Relaxed structures from a DFT study of SiMe3(OMe) adsorbed on bare Cu2O(111)

They can include metastable forms and reference structures, such as a clean host or a free molecule. Learned potentials proposed many of the starting structures, and made any amorphous part.

A slab (C4Cu64H12O33Si), relaxed in r2SCAN+rVV10 with the first 48 atoms held:
114
Lattice="11.9648 0 0 -5.9824 10.3618 0 0 0 30" pbc="T T F"
O 3.5 1.739 5
O 9.482 1.739 5
O 0.509 6.92 5
O 6.491 6.92 5
Cu -1.04 2.603 5.627
Cu 4.942 2.603 5.627
Cu -4.031 7.784 5.627
Cu 1.951 7.784 5.627
Cu 3.378 0.077 5.687
Cu 9.361 0.077 5.687
Cu 2.124 2.662 5.716
Cu 8.107 2.662 5.716
Cu 0.387 5.258 5.687
Cu 6.369 5.258 5.687
Cu -0.867 7.843 5.716
Cu 5.116 7.843 5.716
O 0.505 3.472 6.111
O 6.487 3.472 6.111
O -2.486 8.653 6.111
O 3.496 8.653 6.111
Cu -2.011 4.684 6.224
Cu 3.971 4.684 6.224
Cu -5.002 9.865 6.224
Cu 0.98 9.865 6.224
O -0.15 0.395 7.472
O 5.833 0.395 7.472
O -3.141 5.576 7.472
O 2.841 5.576 7.472
Cu 0.05 3.676 7.914
Cu 6.032 3.676 7.914
Cu -2.941 8.857 7.914
Cu 3.041 8.857 7.914
Cu 1.334 1.229 8.211
Cu 4.325 1.218 8.158
Cu 7.316 1.229 8.211
Cu 10.307 1.218 8.158
Cu -1.658 6.41 8.211
Cu 1.334 6.399 8.158
Cu 4.325 6.41 8.211
Cu 7.316 6.399 8.158
Cu 2.772 3.872 8.253
Cu 8.754 3.872 8.253
Cu -0.219 9.053 8.253
Cu 5.763 9.053 8.253
O 2.842 2.11 8.836
O 8.824 2.11 8.836
O -0.149 7.291 8.836
O 5.833 7.291 8.836
O -0.319 3.621 9.737
O 5.767 3.915 9.744
O -3.215 9.123 9.732
O 2.806 8.921 9.754
Cu -1.72 4.697 10.304
Cu 4.175 4.673 10.325
Cu 1.326 9.914 10.273
Cu 5.817 2.197 10.433
Cu 1.163 4.487 10.434
Cu 7.278 4.797 10.365
Cu 2.708 7.177 10.384
Cu -3.17 7.399 10.415
Cu -1.698 9.999 10.356
Cu -0.27 1.931 10.522
Cu 4.286 9.736 10.53
Cu -4.712 9.881 10.539
Cu 8.74 1.852 10.653
Cu 2.861 2.15 10.668
Cu -0.198 7.008 10.656
Cu 5.946 7.299 10.67
O 5.828 0.448 10.998
O 2.617 5.445 11.036
O -3.168 5.654 11.004
O 11.706 0.243 11.326
Cu 0.121 9.574 12.406
O 8.593 1.496 12.466
O 2.941 2.229 12.508
Cu 8.968 4.469 12.468
O -0.257 6.663 12.483
O 6.085 7.287 12.517
Cu 3.664 5.528 12.612
Cu 3.076 0.39 12.698
Cu 1.202 2.763 12.817
Cu -1.567 7.906 12.828
Cu -4.338 8.258 12.769
Cu 2.61 10.027 12.79
Cu 7.291 2.741 12.864
Cu 4.495 3.159 12.869
Cu -0.471 4.881 12.897
Cu 1.301 7.543 12.94
Cu 4.379 7.858 12.909
Cu 10.122 2.413 12.953
Cu 6.06 5.495 12.952
Cu 11.788 0.211 13.181
O -2.828 9.066 13.355
O 2.777 8.376 13.545
O -0.373 3.22 13.6
O 6.03 3.809 13.576
H 8.874 1.263 15.031
H -3.996 9.941 15.037
O 0.013 0.226 15.103
H 1.77 1.351 15.17
H 2.947 9.875 15.346
C 1.405 0.375 15.499
C 9.145 0.5 15.764
H -0.681 3.036 15.997
Si 10.886 0.648 16.361
H 1.488 0.306 16.584
H 8.492 0.643 16.631
C -0.682 2.387 16.877
H 0.287 2.478 17.37
H 5.028 8.753 17.353
H -1.442 2.751 17.573
C 5.173 9.77 17.727
H 6.157 9.823 18.193
H 4.433 9.939 18.513

A slab (C4Cu64H12O33Si), relaxed in r2SCAN+rVV10 with the first 48 atoms held:
114
Lattice="11.9648 0 0 -5.9824 10.3618 0 0 0 30" pbc="T T F"
O 3.5 1.739 5
O 9.482 1.739 5
O 0.509 6.92 5
O 6.491 6.92 5
Cu -1.04 2.603 5.627
Cu 4.942 2.603 5.627
Cu -4.031 7.784 5.627
Cu 1.951 7.784 5.627
Cu 3.378 0.077 5.687
Cu 9.361 0.077 5.687
Cu 2.124 2.662 5.716
Cu 8.107 2.662 5.716
Cu 0.387 5.258 5.687
Cu 6.369 5.258 5.687
Cu -0.867 7.843 5.716
Cu 5.116 7.843 5.716
O 0.505 3.472 6.111
O 6.487 3.472 6.111
O -2.486 8.653 6.111
O 3.496 8.653 6.111
Cu -2.011 4.684 6.224
Cu 3.971 4.684 6.224
Cu -5.002 9.865 6.224
Cu 0.98 9.865 6.224
O -0.15 0.395 7.472
O 5.833 0.395 7.472
O -3.141 5.576 7.472
O 2.841 5.576 7.472
Cu 0.05 3.676 7.914
Cu 6.032 3.676 7.914
Cu -2.941 8.857 7.914
Cu 3.041 8.857 7.914
Cu 1.334 1.229 8.211
Cu 4.325 1.218 8.158
Cu 7.316 1.229 8.211
Cu 10.307 1.218 8.158
Cu -1.658 6.41 8.211
Cu 1.334 6.399 8.158
Cu 4.325 6.41 8.211
Cu 7.316 6.399 8.158
Cu 2.772 3.872 8.253
Cu 8.754 3.872 8.253
Cu -0.219 9.053 8.253
Cu 5.763 9.053 8.253
O 2.842 2.11 8.836
O 8.824 2.11 8.836
O -0.149 7.291 8.836
O 5.833 7.291 8.836
O -0.322 3.688 9.731
O 5.772 3.907 9.742
O -3.177 9.095 9.741
O 2.76 8.918 9.75
Cu -1.739 4.742 10.297
Cu 4.187 4.676 10.324
Cu 1.295 9.921 10.29
Cu -0.284 1.977 10.446
Cu 1.174 4.519 10.431
Cu 7.274 4.789 10.382
Cu 2.701 7.181 10.398
Cu -3.152 7.38 10.443
Cu -4.706 9.87 10.448
Cu -1.679 9.985 10.377
Cu 5.822 2.195 10.45
Cu 4.257 9.738 10.478
Cu 8.751 1.838 10.657
Cu 2.915 2.14 10.666
Cu -0.202 7.009 10.663
Cu 5.933 7.304 10.67
O 2.636 5.446 11.046
O 5.814 0.456 11.051
O -3.194 5.647 11.059
O 11.706 0.269 11.166
Cu 0.131 9.572 12.446
O 8.615 1.467 12.471
O 3.007 2.193 12.508
Cu 9.056 4.405 12.456
O -0.263 6.642 12.493
O 6.064 7.321 12.517
Cu 3.66 5.475 12.636
Cu 3.034 0.367 12.815
Cu 1.266 2.713 12.826
Cu 7.318 2.732 12.834
Cu -4.33 8.268 12.779
Cu 0.414 0.232 12.936
Cu 4.548 3.141 12.88
Cu -0.421 4.845 12.902
Cu 6.056 5.523 12.94
Cu 4.327 7.829 12.886
Cu -1.565 7.899 12.857
Cu 2.592 10.03 12.895
Cu 10.14 2.362 13.017
Cu 1.283 7.534 12.976
O -2.829 9.037 13.44
O -0.316 3.171 13.583
O 6.079 3.831 13.553
O 2.757 8.365 13.597
H 5.622 9.63 14.373
H 0.323 0.973 14.736
C -5.933 10.335 15.135
H 7.797 2.241 15.294
O 9.51 1.116 15.38
H 7.537 0.515 15.642
H -5.051 9.877 15.582
C 8.187 1.376 15.836
H 3.456 8.484 15.99
Si 10.584 0.268 16.315
H 8.165 1.607 16.907
C 3.856 9.018 16.856
H 4.598 8.381 17.344
H -0.37 2.239 17.398
H 3.039 9.172 17.566
C 11.157 1.303 17.751
H -0.054 0.774 18.338
H 10.334 1.549 18.425
